Computed properties of Cu3Al2Te6 (R3)

Cu3Al2Te6 was derived from Zn3Al2Te6 (R3; itself a constructed crystal) by replacing Zn by Cu.

r2SCAN: meta-GGA DFT (VASP), gave the structure
HSE06: hybrid DFT (VASP), at the r2SCAN geometry
PBEsol: plane-wave DFT (VASP), relaxed for itself
PET-OMat-S: machine-learned potential, relaxed for itself

Computing times, on virtual CPUs of a shared Intel Xeon server
Method | k-points | One run
r2SCAN (VASP) | 6×6×6 | not given
r2SCAN (GPAW) | 6×6×6 | 7 min on 8 CPUs
PBEsol (VASP) | 6×6×6 | not given
HSE06 (VASP) | 6×6×6 | not given
PET-OMat-S | n/a | under 1 s on 1 CPU
One run is the wall time to compute the 11-atom cell from scratch, at fixed geometry with those k-points, plus any analysis of its bands, orbitals and charges, which differs between methods. HSE06 (VASP) takes its exact exchange from every second k-point along each axis.

HSE06 tends to make a metal's bands too wide and its moments too large, so a GGA is often nearer to measurement. The density of states is a broadened average over interpolated bands, and can be 20% or more from the value at the Fermi level itself.

The crystal is trigonal (R3). Its primitive cell in POSCAR format:
Cu3Al2Te6
1.0
3.6031 2.0803 6.8948
-3.6031 2.0803 6.8948
0 -4.1605 6.8948
Al Cu Te
2 3 6
Direct
0.8344 0.8344 0.8344
0.5022 0.5022 0.5022
0.3268 0.6747 0.0001
0.6747 0.0001 0.3268
0.0001 0.3268 0.6747
0.7063 0.7063 0.7063
0.3748 0.3748 0.3748
0.0422 0.0422 0.0422
0.8968 0.2084 0.5238
0.2084 0.5238 0.8968
0.5238 0.8968 0.2084

Method | Formation energy (eV/atom) | Volume per atom (Å³) | Bulk modulus (GPa) | Density of states within 0.4 eV of E_F (states/eV per atom)
r2SCAN | −0.266 | 28.19 | n/a | 0.50
HSE06 | n/a | n/a | n/a | 0.40
PBEsol | −0.150 | 27.00 | n/a | 0.51
PET-OMat-S | −0.204 | 28.44 | 32 | n/a

It has no band gap in r2SCAN, and the states at the Fermi level are mainly Te p and Cu d. It has none in HSE06 either.

At 0 K, PET-OMat-S finds no imaginary vibration at the zone centre.